Relaxed point defects in GaTiSbO6 (P42nm)

Each is one defect in a periodic cell, named by the atoms that it adds and removes. Nearby atoms may have rearranged, and its site needn't be the most stable one. Unless it was free, the lattice is the bulk crystal's, which may come from another functional.

One interstitial Ti atom (Ga10O60Sb10Ti11, charge +4), loosely relaxed in r2SCAN:
91
Lattice="0 4.6016 9.058 9.2033 4.6016 0 -4.6016 9.2033 0" pbc="T T T"
O 6.018 3.196 0.005
Ga 0.004 4.6 0
Ga 8.812 4.609 0.049
Ga 4.679 4.657 0.023
O 7.789 6.121 0.002
O -3.325 7.664 0.008
Ga 4.528 9.149 0.027
Ga 0.386 9.191 0.038
O 3.184 10.601 0.002
O -1.271 10.74 0.002
O -1.089 8.418 1.315
O -3.513 9.992 1.312
O -0.932 3.78 1.53
O 3.713 3.783 1.536
O 0.934 5.428 1.524
Sb 2.32 6.833 1.526
Sb 6.881 6.974 1.54
O 3.655 8.297 1.549
O 5.488 10.03 1.539
Sb 2.306 11.497 1.543
Sb 2.331 2.432 1.557
O 5.551 5.503 1.554
Sb -2.328 6.774 1.572
O 0.92 10.08 1.58
O 3.675 12.923 1.588
O 1.326 3.156 3.039
Ti -0.005 4.603 3.018
Ti 4.659 4.628 3.023
O 3.24 6.011 3.045
O 7.913 6.052 2.97
O 1.304 7.751 2.976
Ti -0.029 9.19 3.034
Ti 4.544 9.169 3.022
O -1.406 10.617 3.002
O 3.214 10.602 3.035
O 1.359 12.386 3.027
O 6.011 12.406 3.003
Ti 4.644 13.82 3.039
O -1.312 6.058 3.052
O 5.976 7.791 3.063
O 0.949 5.456 4.548
O 5.544 5.482 4.534
Ga 2.315 6.875 4.508
Ga 6.934 6.9 4.528
O -0.937 8.337 4.528
O 3.686 8.327 4.547
O 8.297 8.328 4.529
O -3.686 10.068 4.542
O 0.888 10.066 4.49
O 5.554 10.1 4.489
Ga -2.316 11.533 4.529
Ga 2.267 11.507 4.523
O -0.936 12.944 4.539
O 3.673 12.929 4.467
Ga -2.284 6.901 4.556
Sb 0.013 4.583 6.041
O 1.362 7.769 6.007
Sb -0.003 9.201 6.033
Sb 4.672 9.251 6.01
O -1.357 10.645 6.02
O 3.229 10.631 6.019
O 5.965 12.383 6.043
Sb -0.007 13.822 6.029
Sb 4.539 13.764 6.023
O -1.318 6.049 6.112
O 3.223 6.057 6.116
O 5.993 7.778 6.073
O -3.218 12.344 6.117
O 1.326 12.353 6.093
O 3.226 15.233 6.064
Ti 2.352 7.188 7.446
O 8.266 8.33 7.545
O -0.953 8.37 7.54
O 3.717 8.394 7.538
O 0.954 10.038 7.532
O 5.557 10.113 7.541
Ti -2.345 11.215 7.463
Ti 2.347 11.433 7.508
Ti 6.863 11.57 7.522
O 3.644 12.897 7.538
O 5.49 14.617 7.549
O 0.944 14.671 7.537
Ti 2.294 16.11 7.521
O 1.047 5.399 7.645
O -1.044 13.009 7.644
Ti -2.303 13.804 8.838
O 1.419 7.79 9.035
O -1.417 10.615 9.045
O 3.243 10.606 9.042
O 1.412 12.285 9.049
O 5.962 12.402 9.052

One interstitial Ti atom (Ga10O60Sb10Ti11, charge +3, atomic moments summing to 0.9 μB), loosely relaxed in r2SCAN:
91
Lattice="0 4.6016 9.058 9.2033 4.6016 0 -4.6016 9.2033 0" pbc="T T T"
Ga 0.001 4.602 0.003
Ga 8.82 4.61 0.042
Ga 4.674 4.654 0.021
O 7.783 6.114 0.004
O -3.33 7.653 0.021
Ga 0.373 9.187 0.032
Ga 4.535 9.152 0.021
O -1.08 8.411 1.325
O -3.525 9.998 1.328
O -0.93 3.771 1.533
O 3.712 3.783 1.532
O 0.938 5.43 1.528
O 5.545 5.505 1.55
Sb 2.321 6.837 1.53
Sb 6.881 6.969 1.544
O 3.663 8.296 1.545
O 5.491 10.024 1.539
Sb 2.302 11.497 1.538
Sb 2.331 2.424 1.554
Sb -2.316 6.771 1.572
O 0.923 10.085 1.557
O 3.669 12.919 1.571
O 1.333 3.161 3.038
Ti -0.002 4.6 3.023
Ti 4.656 4.624 3.028
O 3.243 6.01 3.046
O 7.898 6.047 2.976
O 1.321 7.755 2.978
Ti -0.028 9.195 3.031
Ti 4.547 9.177 3.022
O -1.401 10.628 3
O 3.215 10.603 3.034
O 1.364 12.389 3.026
O 6.004 12.39 3.004
Ti 4.645 13.813 3.032
O -1.316 6.045 3.058
O 5.974 7.792 3.064
O 0.944 5.465 4.538
O 5.537 5.482 4.54
Ga 2.311 6.882 4.508
Ga 6.932 6.899 4.529
O -0.938 8.331 4.524
O 3.688 8.326 4.544
O 8.297 8.328 4.53
O -3.686 10.071 4.537
O 0.893 10.072 4.493
O 5.552 10.101 4.494
Ga -2.313 11.525 4.532
Ga 2.268 11.507 4.525
O -0.929 12.942 4.531
O 3.673 12.924 4.478
Ga -2.283 6.904 4.555
Sb 0.023 4.585 6.04
O 1.363 7.776 6.006
Sb -0.013 9.209 6.03
Sb 4.67 9.245 6.012
O -1.364 10.646 6.024
O 3.228 10.626 6.021
O 5.969 12.382 6.046
Sb -0.017 13.816 6.038
Sb 4.547 13.771 6.021
O -1.324 6.042 6.107
O 3.214 6.053 6.103
O 5.993 7.78 6.066
O -3.21 12.358 6.087
O 1.33 12.358 6.092
O 3.221 15.232 6.059
Ti 2.346 7.173 7.454
O 8.269 8.326 7.542
O -0.942 8.355 7.545
O 3.713 8.393 7.538
O 0.951 10.042 7.537
O 5.555 10.113 7.541
Ti -2.355 11.254 7.479
Ti 2.34 11.433 7.508
Ti 6.87 11.571 7.52
O 3.647 12.893 7.537
O 5.481 14.626 7.549
O 0.944 14.674 7.534
Ti 2.3 16.106 7.523
O 1.027 5.409 7.648
O -1.024 13.007 7.652
Ti -2.309 13.799 8.862
O 1.412 7.798 9.043
O 3.243 10.606 9.044
O -1.273 15.353 9.047
O 6.017 7.802 9.056
O -1.403 10.603 9.054
O 1.419 12.289 9.051
O 5.964 12.4 9.054
O 3.185 15.199 9.056

One interstitial Sb atom (Ga10O60Sb11Ti10, charge +5), loosely relaxed in r2SCAN:
91
Lattice="0 4.6016 9.058 9.2033 4.6016 0 -4.6016 9.2033 0" pbc="T T T"
O 1.519 3.211 0.003
O 7.734 5.983 0.016
O -3.112 7.843 0.006
Ga -4.593 9.217 0.067
Sb 2.531 2.275 1.424
Sb -2.181 6.875 1.442
Sb 6.758 6.949 1.43
Sb 2.146 11.544 1.426
O 3.801 3.714 1.502
O 0.885 5.511 1.474
O 5.39 5.585 1.485
Sb 2.33 6.921 1.472
O -0.792 8.237 1.503
O 3.751 8.326 1.472
O 0.85 10.111 1.516
O -3.708 10.266 1.581
O 5.388 10.34 1.645
O 3.761 12.777 1.558
O -0.731 3.421 1.739
O 1.543 3.225 3.013
Ti 4.616 4.662 2.997
Ti 0.097 4.88 3.012
O -1.396 5.927 3.016
O 7.513 5.878 3.014
O 3.169 5.983 2.993
O 1.442 7.8 2.999
O -2.96 7.888 2.999
O 6.01 7.908 2.995
Ti 0.021 9.139 3
Ti 4.55 9.087 2.967
O -1.354 10.563 3.006
O 3.148 10.633 2.985
O 1.403 12.465 3.001
Sb 0.063 1.967 3.11
Ti 4.506 12.027 3.106
O 8.489 8.07 4.391
O 5.369 10.36 4.402
O 5.404 5.578 4.522
Ga 2.356 6.919 4.517
O -0.809 8.248 4.527
O 3.767 8.33 4.5
O 0.85 10.095 4.504
O -3.656 10.238 4.549
O 3.735 12.84 4.545
O -0.811 12.913 4.505
O 0.872 5.512 4.56
Ga -2.167 6.898 4.584
Ga 6.697 6.958 4.575
Ga -1.997 11.476 4.6
Ga 2.084 11.518 4.565
O 3.161 5.982 6.031
O 1.465 7.803 6.006
O 6.064 7.976 6.028
Sb 4.594 9.32 6.018
O 7.779 10.479 6.031
O 3.132 10.629 6.001
O -3.075 12.431 6.038
O 6.096 12.491 6.042
Sb 4.612 13.825 6.043
O 3.165 15.207 5.978
Sb 0.066 4.544 6.105
Sb 0.05 9.172 6.063
O -1.376 10.532 6.108
O 1.398 12.461 6.064
Sb -0.014 13.836 6.066
Ti 2.311 6.933 7.489
O 3.713 8.327 7.481
O 0.943 10.105 7.539
O 5.468 10.235 7.517
Ti -2.286 11.529 7.535
Ti 2.318 11.522 7.509
Ti 6.946 11.505 7.5
O -0.863 12.86 7.547
O 3.72 12.914 7.524
O 0.913 14.765 7.518
O 5.458 14.808 7.524
Ti 2.326 16.1 7.488
O 0.889 5.538 7.588
O -0.796 8.195 7.556
O 8.372 8.237 7.576
O 6.005 7.895 8.97
Ga 0.096 9.146 9.017
Ga 4.58 9.24 8.988
O -1.405 10.452 9.049
O 3.183 10.61 9.024
O 1.451 12.431 9.032
O 6.06 12.57 9.012
Ga 0.055 13.778 9.022
Ga 4.58 13.906 9.017
O -1.345 15.146 8.969
O 3.122 15.218 9.03

One interstitial Sb atom (Ga10O60Sb11Ti10, charge +3), loosely relaxed in r2SCAN:
91
Lattice="0 4.6016 9.058 9.2033 4.6016 0 -4.6016 9.2033 0" pbc="T T T"
O 1.426 3.137 0.003
Ga 4.392 4.69 0.015
Ga -0.031 9.135 0.012
Ga 4.627 9.209 0.007
O -1.523 10.5 0.015
O 5.683 5.423 1.373
O 3.562 13.009 1.419
O -0.862 3.766 1.532
O 3.758 3.754 1.521
O 0.987 5.49 1.516
Sb 2.319 6.961 1.527
Sb 6.912 7.037 1.542
O -0.913 8.284 1.545
O 3.693 8.377 1.527
O 5.579 10.014 1.538
O 0.894 10.057 1.503
Sb 2.405 2.371 1.567
Sb -2.203 6.768 1.551
Sb 2.301 11.408 1.555
O -3.582 10.186 1.897
O 1.474 3.258 3.048
Ti 0.119 4.629 2.987
Ti 4.702 4.63 3.039
O 3.329 6.043 2.967
O 7.8 6.019 2.993
O 1.413 7.803 3.038
O 5.943 7.774 3.043
Ti -0.014 9.181 3.009
Ti 4.605 9.206 3.03
O 3.282 10.639 3.04
O -1.285 10.656 3.048
O 5.96 12.334 2.958
O 1.407 12.39 3.011
Ti 4.558 13.782 3.047
O -1.298 5.998 3.072
O 0.959 5.491 4.492
O 5.564 5.46 4.535
Ga -2.275 6.905 4.499
Ga 2.379 6.897 4.497
Ga 6.914 6.921 4.509
O -0.877 8.331 4.527
O 3.747 8.347 4.54
O 8.306 8.298 4.465
O -3.684 10.067 4.54
O 0.986 10.099 4.481
O 5.574 10.084 4.53
Ga -2.308 11.491 4.534
O -0.895 12.94 4.483
Ga 2.343 11.5 4.552
O 3.683 12.922 4.56
Sb -0.034 4.583 5.957
O 3.341 6.093 6.027
O 1.494 7.853 6.01
Sb 0.105 9.241 5.998
O -1.318 10.612 6.006
O 5.981 12.372 6.019
Sb -0.021 13.773 6.026
Sb 4.619 13.801 6.048
O 3.245 15.229 6.021
O -1.38 6.041 6.07
O 6.024 7.745 6.084
Sb 4.699 9.213 6.057
O 3.314 10.642 6.108
O -3.236 12.35 6.086
O 1.386 12.378 6.051
O 1.077 5.588 7.208
Ti 2.375 6.99 7.443
O -0.843 8.35 7.502
O 0.994 10.091 7.531
Ti -2.213 11.387 7.474
Ti 2.307 11.551 7.511
Ti 6.959 11.727 7.456
O -0.943 12.904 7.532
O 3.668 12.966 7.547
O 5.575 14.653 7.534
Ti 2.307 15.875 7.469
O 3.73 8.347 7.559
O 8.228 8.37 7.554
O 0.911 14.646 7.558
O 5.679 10.017 7.657
Ga 7.064 9.179 8.89
O 5.972 7.71 9.048
O -1.289 10.566 9.037
O 3.213 10.711 9.048
O 7.867 10.811 9.039
O -3.103 12.161 9.04
O 1.39 12.394 9.045
O 6.01 12.433 9.026
O 3.231 15.219 9.049
Ga 0.102 9.214 9.052
Sb -3.931 13.966 9.053

O in place of one Ga atom (Ga9O61Sb10Ti10, charge +1), loosely relaxed in r2SCAN:
90
Lattice="0 4.6016 9.058 9.2033 4.6016 0 -4.6016 9.2033 0" pbc="T T T"
Ga 4.644 4.658 0.024
Ga -0.044 9.144 0.029
Sb 2.31 2.289 1.533
O -0.891 3.702 1.499
O 3.702 3.712 1.513
O 0.917 5.503 1.489
Sb -2.284 6.878 1.531
Sb 2.321 6.915 1.515
Sb 6.877 6.916 1.545
O 3.713 8.318 1.509
O 0.893 10.097 1.505
O 5.494 10.088 1.526
Sb 2.287 11.51 1.539
O 5.482 5.506 1.551
O -0.881 8.288 1.551
O -3.664 10.156 1.62
O 3.642 12.859 1.625
Ti 4.597 13.805 2.842
Ti 0.024 4.59 2.889
O 1.419 3.245 3.025
Ti 4.584 4.583 3.007
O -1.37 5.979 3.02
O 3.218 6.007 3.022
O 7.773 6.002 3.026
O 1.424 7.824 3.019
O 5.972 7.811 3.04
Ti 0.024 9.215 3.011
Ti 4.586 9.219 2.987
O -1.344 10.612 3.03
O 3.178 10.558 3.036
O 1.335 12.384 3.043
O 6.012 12.399 3.008
O 0.929 5.535 4.444
O 8.288 8.277 4.437
Ga -2.302 6.939 4.51
Ga 2.332 6.93 4.539
Ga 6.879 6.868 4.54
O -0.872 8.294 4.516
O -3.715 10.117 4.512
O 0.933 10.081 4.532
O 5.526 10.118 4.491
Ga -2.321 11.451 4.527
Ga 2.322 11.532 4.54
O -0.945 12.894 4.512
O 3.678 12.923 4.519
O 5.458 5.494 4.562
O 3.74 8.299 4.562
Sb 0.001 4.605 5.83
Sb 0.009 9.207 6.036
Sb 4.661 9.258 6.02
O -1.392 10.604 6.046
O 6.01 12.401 6.037
Sb -0.062 13.748 6.032
Sb 4.599 13.807 5.995
O -1.374 5.977 6.055
O 3.132 5.962 6.113
O 1.392 7.745 6.102
O 6.067 7.842 6.107
O 3.215 10.609 6.063
O -3.229 12.435 6.071
O 1.383 12.396 6.07
O 3.211 15.277 6.107
O -0.901 8.296 7.528
O 3.746 8.326 7.544
O 0.933 10.096 7.535
O 5.511 10.134 7.547
Ti 2.315 11.514 7.528
Ti 6.903 11.54 7.53
O 3.685 12.914 7.523
O 0.858 14.685 7.547
O 5.505 14.697 7.524
O 0.767 5.384 7.611
Ti 2.443 7.051 7.576
O 8.415 8.431 7.606
Ti -2.321 11.472 7.551
O -0.91 12.874 7.56
Ti 2.161 15.96 7.578
O -0.03 4.621 8.459
O 1.42 7.796 9.034
O 5.999 7.805 9.038
Ga 0.013 9.203 9.017
O 3.211 10.615 9.045
O 7.692 10.685 9.024
O -3.113 12.303 9.025
O 1.409 12.401 9.047
Ga 4.595 13.816 9.033
O -1.4 15.206 9.035
O 3.182 15.215 9.036
O -1.383 10.568 9.054
O 5.997 12.425 9.055

O in place of one Ga atom (Ga9O61Sb10Ti10, charge -1), loosely relaxed in r2SCAN:
90
Lattice="0 4.6016 9.058 9.2033 4.6016 0 -4.6016 9.2033 0" pbc="T T T"
O 1.427 3.215 0.017
Ga 4.65 4.632 0.007
O -0.845 3.651 1.524
O 3.725 3.722 1.514
O 0.908 5.49 1.521
O 5.543 5.487 1.52
Sb -2.277 6.873 1.49
Sb 2.315 6.888 1.513
Sb 6.94 6.887 1.544
O -0.878 8.302 1.533
O 3.728 8.275 1.498
O 0.9 10.097 1.515
O 5.505 10.058 1.504
Sb 2.308 11.512 1.509
Sb 2.338 2.312 1.555
O 3.659 12.866 1.616
O -3.582 10.162 1.81
Ti 4.616 13.753 2.884
Ti 0.046 4.588 2.999
Ti 4.607 4.568 3.027
O -1.367 5.962 2.99
O 3.202 5.977 3.026
O 7.785 5.968 3.026
O 1.411 7.795 3.016
O 5.992 7.797 3.005
Ti 0.017 9.212 2.995
Ti 4.59 9.196 2.979
O 3.182 10.539 3.009
O 6.02 12.349 2.998
O 1.355 12.374 3.037
O 1.473 3.282 3.06
O -1.295 10.649 3.055
O 5.451 5.495 4.527
Ga -2.28 6.89 4.468
Ga 2.29 6.89 4.542
Ga 6.874 6.872 4.524
O -0.875 8.293 4.506
O 3.706 8.283 4.515
O 8.292 8.266 4.462
O -3.712 10.117 4.538
O 0.932 10.083 4.522
O 5.497 10.094 4.482
Ga 2.327 11.497 4.525
O -0.896 12.909 4.544
O 3.713 12.863 4.512
O 0.851 5.507 4.559
Ga -2.305 11.465 4.561
Sb -0.097 4.544 6.016
O 5.951 7.769 6.024
Sb -0.004 9.226 6.032
Sb 4.623 9.207 6.01
O 7.733 10.577 6.01
O 6.002 12.413 5.988
Sb 4.561 13.822 5.993
O 3.105 15.132 6.025
O 3.118 5.967 6.111
O 1.416 7.814 6.067
O -1.395 10.605 6.063
O 3.204 10.581 6.057
O 1.408 12.39 6.068
O -3.195 12.456 6.074
Sb -0.014 13.796 6.072
O 8.218 8.165 7.378
Ti 6.838 11.588 7.418
O 0.649 5.721 7.548
O -0.905 8.282 7.518
O 3.712 8.32 7.549
O 0.93 10.089 7.546
O 5.506 10.123 7.524
Ti 2.303 11.502 7.526
O 3.732 12.857 7.53
O 5.488 14.682 7.525
Ti 2.326 16.121 7.538
Ti 2.371 7.023 7.564
Ti -2.375 11.554 7.582
O -0.905 12.877 7.565
O 0.868 14.705 7.552
O 0.019 5.389 8.775
O 7.848 10.605 8.898
O 5.981 7.789 9.046
Ga 0.003 9.201 9.048
O 3.213 10.593 9.049
O -3.129 12.331 9.031
O 6.062 12.331 9.041
O 1.42 12.388 9.047
Ga 4.589 13.808 9.034
O -1.433 15.209 9.045
O 3.17 15.174 9.045
O -1.376 10.542 9.055
Ga -0.003 13.802 9.056

O in place of one Ga atom (Ga9O61Sb10Ti10, charge -3), loosely relaxed in r2SCAN:
90
Lattice="0 4.6016 9.058 9.2033 4.6016 0 -4.6016 9.2033 0" pbc="T T T"
O 5.994 3.174 -0.001
O -1.352 5.957 0.01
O 6.049 7.804 0.013
O -1.372 10.615 0
O 7.403 5.624 0.22
Sb 2.296 2.29 1.505
O -0.88 3.633 1.531
O 3.696 3.699 1.517
O 0.906 5.476 1.525
Sb -2.267 6.87 1.504
Sb 2.308 6.883 1.511
O -0.867 8.299 1.522
O 3.731 8.273 1.521
O 0.914 10.079 1.514
O 5.507 10.069 1.535
Sb 2.297 11.493 1.51
O 5.397 5.526 1.575
Sb 6.824 6.925 1.614
O -3.655 10.143 1.638
O 3.689 12.789 1.671
Ti 4.615 13.783 2.848
O 1.444 3.232 3.033
Ti 0.025 4.569 3.012
Ti 4.571 4.56 3.022
O -1.375 5.961 3.013
O 3.187 5.981 3.03
O 7.776 5.984 3.046
O 1.407 7.804 3.006
Ti -0.001 9.204 2.998
Ti 4.57 9.232 3.011
O 3.163 10.535 3.025
O -1.336 10.623 3.018
O 1.346 12.372 3.02
O 6.047 12.377 3.008
O 5.975 7.824 3.096
O 0.904 5.484 4.495
O 5.523 5.454 4.499
Ga -2.294 6.902 4.525
Ga 2.288 6.902 4.537
O -0.864 8.313 4.491
O 3.687 8.32 4.505
O 8.33 8.281 4.506
O -3.685 10.073 4.503
O 0.924 10.11 4.506
O 5.482 10.093 4.514
Ga -2.303 11.455 4.541
Ga 2.322 11.526 4.526
O -0.908 12.916 4.548
O 3.725 12.862 4.514
Ga 6.937 6.856 4.567
O -1.389 5.99 5.988
O 3.32 6.094 5.995
O 1.418 7.839 6.037
O 5.984 7.752 6.03
Sb 0.007 9.238 6.031
Sb 4.607 9.168 6.044
O -1.369 10.631 6.038
O -3.214 12.359 6.029
O 6.056 12.37 6.044
Sb 4.649 13.754 5.999
Sb 0.007 4.596 6.059
O 3.203 10.591 6.053
O 1.411 12.393 6.063
Sb 0.019 13.823 6.056
O 3.198 15.133 6.056
O 1.159 5.48 7.307
O 8.248 8.232 7.414
Ti 2.293 6.842 7.519
O 3.703 8.302 7.544
O -0.922 8.377 7.497
O 0.942 10.116 7.543
O 5.511 10.085 7.524
Ti 2.323 11.492 7.52
O -0.909 12.914 7.538
O 3.735 12.861 7.537
O 5.513 14.685 7.529
Ti 2.395 16.141 7.532
Ti 6.98 11.43 7.585
Ti -2.372 11.563 7.567
O 0.933 14.69 7.552
O -0.731 6.242 8.535
O 1.433 7.817 9.035
Ga 0.001 9.17 9.038
Ga 4.61 9.183 9.047
O 3.206 10.594 9.047
O -3.123 12.31 9.036
Ga 0.014 13.806 9.04
Ga 4.624 13.793 9.039
O 1.422 12.391 9.05
O 3.205 15.174 9.056

O in place of one Ga atom (Ga9O61Sb10Ti10, charge -2, atomic moments summing to 0.9 μB), loosely relaxed in r2SCAN:
90
Lattice="0 4.6016 9.058 9.2033 4.6016 0 -4.6016 9.2033 0" pbc="T T T"
O 5.998 3.196 -0.001
O -1.35 5.95 0.01
O 6.063 7.769 0.001
O 7.53 5.688 0.144
Sb 2.307 2.292 1.52
O -0.876 3.626 1.521
O 3.704 3.704 1.522
O 0.915 5.472 1.528
Sb -2.264 6.863 1.505
Sb 2.314 6.883 1.518
O -0.871 8.297 1.525
O 3.732 8.276 1.515
O 0.907 10.082 1.513
O 5.508 10.06 1.527
Sb 2.289 11.495 1.51
O 5.459 5.512 1.553
Sb 6.823 6.946 1.63
O -3.657 10.149 1.648
O 3.668 12.817 1.666
Ti 4.616 13.783 2.852
O 1.445 3.231 3.038
Ti 0.034 4.565 3.011
Ti 4.581 4.56 3.03
O -1.37 5.951 3.005
O 3.204 5.981 3.026
O 7.773 5.991 3.045
O 1.407 7.8 3.008
Ti 0.003 9.201 2.998
Ti 4.564 9.238 3.008
O 3.168 10.545 3.022
O -1.335 10.617 3.023
O 1.348 12.373 3.025
O 6.036 12.371 3.002
O 5.965 7.832 3.101
O 0.901 5.482 4.501
O 5.507 5.467 4.512
Ga -2.284 6.89 4.496
Ga 2.288 6.9 4.532
O -0.869 8.301 4.498
O 3.684 8.308 4.509
O 8.328 8.279 4.501
O -3.686 10.07 4.515
O 0.928 10.1 4.506
O 5.484 10.097 4.511
Ga -2.3 11.447 4.546
Ga 2.321 11.525 4.53
O -0.899 12.908 4.544
O 3.72 12.864 4.518
Ga 6.918 6.865 4.57
Sb 0.008 4.576 6.047
O -1.396 5.99 5.99
O 3.252 6.043 6.024
O 1.414 7.826 6.047
O 5.973 7.758 6.035
Sb 0.014 9.231 6.026
Sb 4.604 9.173 6.032
O -1.372 10.61 6.043
O -3.198 12.366 6.037
O 6.042 12.359 6.042
Sb 4.619 13.773 6.002
O 3.206 10.589 6.056
O 1.412 12.39 6.066
Sb 0.015 13.812 6.059
O 3.184 15.148 6.054
O 1.068 5.499 7.366
O 8.23 8.241 7.405
Ti 2.307 6.873 7.532
O 3.707 8.298 7.543
O -0.935 8.355 7.514
O 0.937 10.104 7.544
O 5.517 10.093 7.521
Ti 2.319 11.491 7.521
Ti 6.931 11.461 7.496
O -0.905 12.9 7.544
O 3.731 12.86 7.539
O 5.513 14.671 7.529
Ti 2.382 16.145 7.54
Ti -2.361 11.55 7.575
O 0.916 14.696 7.553
O -0.625 6.255 8.524
O 1.434 7.814 9.039
Ga 0.011 9.195 9.049
O 3.211 10.593 9.047
O -3.124 12.298 9.033
Ga 0.013 13.8 9.043
Ga 4.615 13.798 9.038
Ga 4.608 9.188 9.053
O 1.424 12.383 9.051
O -1.382 15.215 9.056
O 3.2 15.184 9.056

O in place of one Ti atom (Ga10O61Sb10Ti9, charge -2), loosely relaxed in r2SCAN:
90
Lattice="0 4.6016 9.058 9.2033 4.6016 0 -4.6016 9.2033 0" pbc="T T T"
Ga 0.104 0.119 0.019
O 6.059 3.235 0.029
Ga 4.602 4.605 0.004
O 6.021 7.793 0.009
Sb -2.277 6.859 1.436
O -3.661 10.18 1.391
Sb 2.272 2.285 1.49
O -0.894 3.745 1.504
O 3.691 3.695 1.522
O 0.878 5.527 1.527
O 5.454 5.516 1.521
Sb 2.29 6.909 1.508
Sb 6.938 6.878 1.546
O -0.905 8.301 1.508
O 3.69 8.316 1.498
O 0.868 10.078 1.502
O 5.47 10.118 1.488
Sb 2.276 11.436 1.516
O 3.898 12.74 1.462
O 4.491 12.869 2.778
O 5.972 12.439 2.895
O 1.404 3.248 3.004
Ti 0.013 4.564 2.998
Ti 4.604 4.598 2.99
O -1.433 6.038 3.01
O 3.198 6.002 3.008
O 7.746 6.038 3.032
O 1.388 7.827 3.007
O 5.955 7.869 2.994
Ti -0.05 9.205 2.999
Ti 4.598 9.181 2.978
O -1.369 10.614 2.995
O 3.155 10.553 3.019
O 1.402 12.414 2.983
O 0.881 5.527 4.51
O 5.471 5.487 4.522
Ga 2.29 6.916 4.511
Ga 6.931 6.864 4.488
O -0.919 8.314 4.514
O 3.712 8.31 4.51
O 8.307 8.345 4.516
O 0.888 10.107 4.502
O 5.469 10.14 4.499
Ga -2.335 11.462 4.516
Ga 2.299 11.518 4.544
Ga 6.887 11.492 4.542
O -0.919 12.897 4.506
O -3.609 10.143 4.616
O 3.49 12.898 4.754
Sb 4.612 13.829 5.932
Sb -0.006 4.632 6.047
O 3.192 6.027 6.027
O 1.42 7.826 6.031
O 6.026 7.827 6.024
Sb 0.018 9.219 6.044
Sb 4.615 9.213 6.029
O 6.006 12.37 6.047
Sb -0.032 13.804 6.04
O -1.415 6.007 6.056
O -1.345 10.64 6.077
O 3.167 10.551 6.082
O 1.306 12.351 6.11
O -3.188 12.455 6.066
O 3.214 15.282 6.077
O 0.926 5.562 7.507
Ti 2.332 6.932 7.533
O -0.902 8.291 7.528
O 3.744 8.29 7.538
O 0.923 10.102 7.55
O 5.506 10.115 7.545
Ti -2.339 11.501 7.48
Ti 2.325 11.54 7.511
Ti 6.878 11.535 7.543
O 3.706 12.902 7.533
O 0.913 14.733 7.517
O 5.513 14.704 7.53
Ti 2.335 16.126 7.503
O 8.325 8.333 7.577
O -0.936 12.933 7.551
O 1.45 7.868 9
Ga 0.022 9.214 9.038
O -1.383 10.586 9.001
O 3.189 10.608 9.049
O 7.779 10.59 9.041
O -3.162 12.396 9.004
O 1.398 12.409 9.041
Ga -0.003 13.811 9.025
Ga 4.601 13.796 9.009
O 3.173 15.188 9.022
O -1.353 15.253 8.999

O in place of one Ti atom (Ga10O61Sb10Ti9, charge -4), loosely relaxed in r2SCAN:
90
Lattice="0 4.6016 9.058 9.2033 4.6016 0 -4.6016 9.2033 0" pbc="T T T"
O -1.425 6.001 0.016
Ga 4.608 13.815 0.12
O -3.669 10.153 1.428
O 3.653 12.857 1.384
Sb 2.252 2.26 1.508
O -0.866 3.694 1.51
O 3.684 3.702 1.512
O 0.913 5.507 1.521
O 5.534 5.461 1.532
Sb -2.329 6.937 1.531
Sb 2.318 6.9 1.495
Sb 6.944 6.871 1.488
O -0.848 8.314 1.5
O 3.729 8.284 1.47
O 0.94 10.105 1.492
O 5.483 10.075 1.455
Sb 2.346 11.54 1.479
Ti 4.609 9.244 2.934
O 1.444 3.254 3.022
Ti 0.006 4.58 3.018
Ti 4.611 4.56 2.988
O -1.34 5.948 2.984
O 3.219 5.987 2.996
O 1.42 7.814 2.997
O 5.992 7.814 2.963
Ti -0.014 9.222 2.975
O 3.172 10.515 2.96
O -1.308 10.641 2.99
O 1.342 12.353 3.008
O 6.065 12.352 3.017
O 7.937 6.232 3.12
O 3.384 14.061 3.726
O 0.919 5.517 4.522
O 5.449 5.524 4.505
Ga -2.323 6.941 4.485
Ga 2.316 6.913 4.513
Ga 6.844 6.965 4.542
O -0.83 8.322 4.516
O 3.722 8.281 4.485
O 5.522 10.04 4.503
O 0.925 10.101 4.51
Ga -2.277 11.505 4.542
Ga 2.294 11.479 4.502
O -0.899 12.907 4.516
O 8.311 8.364 4.553
O -3.457 10.134 4.58
O 3.916 12.246 4.802
Sb 4.53 13.812 5.647
O -1.386 6.031 6.029
O 3.191 6.005 6.038
O 5.991 7.81 6.048
Sb 4.586 9.188 6.02
O 1.396 12.402 6.033
Sb -0.014 13.8 6.045
O 3.183 15.263 6.043
Sb 0.016 4.64 6.068
O 1.429 7.812 6.051
Sb 0.041 9.229 6.057
O -1.302 10.667 6.097
O 6.096 12.449 6.061
O -3.163 12.468 6.082
O 3.052 10.391 6.164
O 3.715 12.894 7.432
O 5.49 14.704 7.431
O 3.736 8.248 7.536
O -0.879 8.309 7.548
O 8.3 8.318 7.539
O 5.492 10.123 7.513
Ti -2.375 11.438 7.52
Ti 2.363 11.542 7.49
Ti 6.873 11.561 7.47
O 0.927 14.705 7.512
Ti 2.352 16.103 7.53
O 0.91 5.541 7.561
Ti 2.313 6.903 7.559
O 0.893 10.146 7.577
O -0.898 12.915 7.552
Ga 4.61 13.785 8.924
O 5.957 7.764 8.996
O 1.45 7.865 9.008
Ga 4.603 9.179 9.035
O 3.231 10.603 9.04
O 7.789 10.619 9.008
O -3.18 12.388 9.014
O 1.435 12.405 9.034
O 6.013 12.395 9.036
Ga 0.028 13.814 9.031
O 3.179 15.15 8.974
O -1.351 15.24 9.017
Ga 0.007 9.24 9.056
